Relaxed structures from a DFT study of CO2 adsorbed on Ir(111), with a quarter layer of O in fcc hollows (2×2)

They can include metastable forms and reference structures, such as a clean host or a free molecule. Learned potentials proposed many of the starting structures, and made any amorphous part.

A slab (CIr64O6), relaxed in r2SCAN+rVV10 with the first 32 atoms held:
71
Lattice="10.8437 0 0 -5.4218 9.3909 0 0 0 25" pbc="T T F"
Ir 0 1.565 5
Ir 2.711 1.565 5
Ir 5.422 1.565 5
Ir 8.133 1.565 5
Ir -1.355 3.913 5
Ir 1.355 3.913 5
Ir 4.066 3.913 5
Ir 6.777 3.913 5
Ir -2.711 6.261 5
Ir 0 6.261 5
Ir 2.711 6.261 5
Ir 5.422 6.261 5
Ir -4.066 8.608 5
Ir -1.355 8.608 5
Ir 1.355 8.608 5
Ir 4.066 8.608 5
Ir 1.355 0.783 7.213
Ir 4.066 0.783 7.213
Ir 6.777 0.783 7.213
Ir 9.488 0.783 7.213
Ir 0 3.13 7.213
Ir 2.711 3.13 7.213
Ir 5.422 3.13 7.213
Ir 8.133 3.13 7.213
Ir -1.355 5.478 7.213
Ir 1.355 5.478 7.213
Ir 4.066 5.478 7.213
Ir 6.777 5.478 7.213
Ir -2.711 7.826 7.213
Ir 0 7.826 7.213
Ir 2.711 7.826 7.213
Ir 5.422 7.826 7.213
Ir -1.352 2.35 9.388
Ir 1.359 2.346 9.397
Ir 4.071 2.349 9.383
Ir 6.781 2.346 9.396
Ir -2.702 4.691 9.384
Ir 0 4.691 9.388
Ir 2.72 4.691 9.377
Ir 5.422 4.692 9.382
Ir -4.063 7.045 9.382
Ir -1.351 7.041 9.396
Ir 1.36 7.046 9.382
Ir 4.07 7.041 9.4
Ir -5.414 9.385 9.377
Ir -2.71 9.387 9.383
Ir 0.007 9.386 9.38
Ir 2.711 9.386 9.381
Ir 0.063 1.592 11.625
Ir 2.651 1.6 11.634
Ir 5.48 1.599 11.633
Ir 8.067 1.597 11.63
Ir 1.363 3.845 11.626
Ir 6.773 3.841 11.63
Ir -1.355 3.913 11.573
Ir 4.068 3.913 11.56
Ir -2.652 6.3 11.63
Ir -0.061 6.3 11.631
Ir 2.767 6.293 11.634
Ir 5.358 6.297 11.636
Ir -1.355 8.541 11.633
Ir 4.066 8.544 11.634
Ir -4.066 8.607 11.56
Ir 1.358 8.607 11.56
O 4.066 0.782 12.831
O 9.487 0.794 12.837
O 1.347 5.473 12.837
O 6.781 5.476 12.825
O -1.32 3.879 14.226
C -0.409 3.32 14.698
O 0.487 2.77 15.177

A slab (CIr64O6), relaxed in rev-vdW-DF2 with the first 32 atoms held:
71
Lattice="10.9141 0 0 -5.4571 9.4519 0 0 0 25.1625" pbc="T T F"
Ir 0 1.575 5.032
Ir 2.729 1.575 5.032
Ir 5.457 1.575 5.032
Ir 8.186 1.575 5.032
Ir -1.364 3.938 5.032
Ir 1.364 3.938 5.032
Ir 4.092 3.938 5.032
Ir 6.821 3.938 5.032
Ir -2.729 6.302 5.032
Ir 0 6.302 5.032
Ir 2.729 6.302 5.032
Ir 5.457 6.302 5.032
Ir -4.092 8.664 5.032
Ir -1.364 8.664 5.032
Ir 1.364 8.664 5.032
Ir 4.092 8.664 5.032
Ir 1.364 0.788 7.26
Ir 4.092 0.788 7.26
Ir 6.821 0.788 7.26
Ir 9.55 0.788 7.26
Ir 0 3.15 7.26
Ir 2.729 3.15 7.26
Ir 5.457 3.15 7.26
Ir 8.186 3.15 7.26
Ir -1.364 5.514 7.26
Ir 1.364 5.514 7.26
Ir 4.092 5.514 7.26
Ir 6.821 5.514 7.26
Ir -2.729 7.877 7.26
Ir 0 7.877 7.26
Ir 2.729 7.877 7.26
Ir 5.457 7.877 7.26
Ir -1.361 2.364 9.447
Ir 4.096 2.364 9.445
Ir -2.722 4.722 9.443
Ir 0 4.723 9.447
Ir 2.736 4.723 9.44
Ir 5.458 4.723 9.445
Ir -4.09 7.09 9.445
Ir 1.368 7.091 9.444
Ir -5.451 9.447 9.44
Ir -2.728 9.448 9.445
Ir 0.006 9.448 9.442
Ir 2.729 9.448 9.444
Ir 1.367 2.361 9.464
Ir 6.825 2.361 9.464
Ir -1.361 7.087 9.463
Ir 4.096 7.087 9.467
Ir -1.364 3.938 11.641
Ir 4.094 3.938 11.635
Ir -4.092 8.663 11.635
Ir 1.366 8.663 11.635
Ir 0.056 1.603 11.7
Ir 2.672 1.608 11.708
Ir 5.511 1.607 11.706
Ir 8.127 1.607 11.705
Ir 1.369 3.876 11.7
Ir 6.819 3.874 11.704
Ir -2.674 6.336 11.704
Ir -0.057 6.336 11.706
Ir 2.78 6.332 11.707
Ir 5.399 6.335 11.71
Ir -1.365 8.601 11.706
Ir 4.092 8.604 11.706
O 4.093 0.787 12.923
O 9.55 0.795 12.929
O 1.358 5.51 12.929
O 6.824 5.512 12.92
O -1.308 3.885 14.535
C -0.373 3.321 14.968
O 0.554 2.762 15.401

A slab (CIr64O6), relaxed in vdW-DF2 with the first 32 atoms held:
71
Lattice="11.2731 0 0 -5.6365 9.7628 0 0 0 25.99" pbc="T T F"
Ir 0 1.627 5.198
Ir 2.818 1.627 5.198
Ir 5.637 1.627 5.198
Ir 8.455 1.627 5.198
Ir -1.409 4.068 5.198
Ir 1.409 4.068 5.198
Ir 4.227 4.068 5.198
Ir 7.045 4.068 5.198
Ir -2.818 6.509 5.198
Ir 0 6.509 5.198
Ir 2.818 6.509 5.198
Ir 5.637 6.509 5.198
Ir -4.227 8.949 5.198
Ir -1.409 8.949 5.198
Ir 1.409 8.949 5.198
Ir 4.227 8.949 5.198
Ir 1.409 0.814 7.499
Ir 4.227 0.814 7.499
Ir 7.045 0.814 7.499
Ir 9.864 0.814 7.499
Ir 0 3.254 7.499
Ir 2.818 3.254 7.499
Ir 5.637 3.254 7.499
Ir 8.455 3.254 7.499
Ir -1.409 5.695 7.499
Ir 1.409 5.695 7.499
Ir 4.227 5.695 7.499
Ir 7.045 5.695 7.499
Ir -2.818 8.136 7.499
Ir 0 8.136 7.499
Ir 2.818 8.136 7.499
Ir 5.637 8.136 7.499
Ir -1.407 2.441 9.747
Ir 4.23 2.441 9.747
Ir -2.811 4.877 9.741
Ir 0.001 4.879 9.746
Ir 2.827 4.877 9.74
Ir 5.637 4.88 9.746
Ir -4.226 7.323 9.746
Ir 1.412 7.323 9.745
Ir -5.629 9.758 9.74
Ir -2.818 9.761 9.746
Ir 0.007 9.758 9.741
Ir 2.819 9.76 9.746
Ir 1.409 2.44 9.768
Ir 7.046 2.441 9.769
Ir -1.409 7.322 9.769
Ir 4.227 7.322 9.771
Ir -1.408 4.067 12.005
Ir 4.23 4.067 12.005
Ir -4.226 8.948 12.005
Ir 1.412 8.948 12.006
Ir 0.095 1.679 12.107
Ir 2.717 1.686 12.112
Ir 5.731 1.681 12.111
Ir 8.353 1.684 12.112
Ir 1.412 3.961 12.104
Ir 7.045 3.957 12.11
Ir -2.722 6.565 12.11
Ir -0.1 6.568 12.111
Ir 2.908 6.562 12.114
Ir 5.531 6.569 12.114
Ir -1.409 8.841 12.111
Ir 4.225 8.843 12.113
O 4.225 0.815 13.241
O 9.864 0.82 13.248
O 7.045 5.696 13.234
O 1.402 5.691 13.251
O -1.204 4.059 15.213
C -0.196 3.567 15.558
O 0.809 3.075 15.899
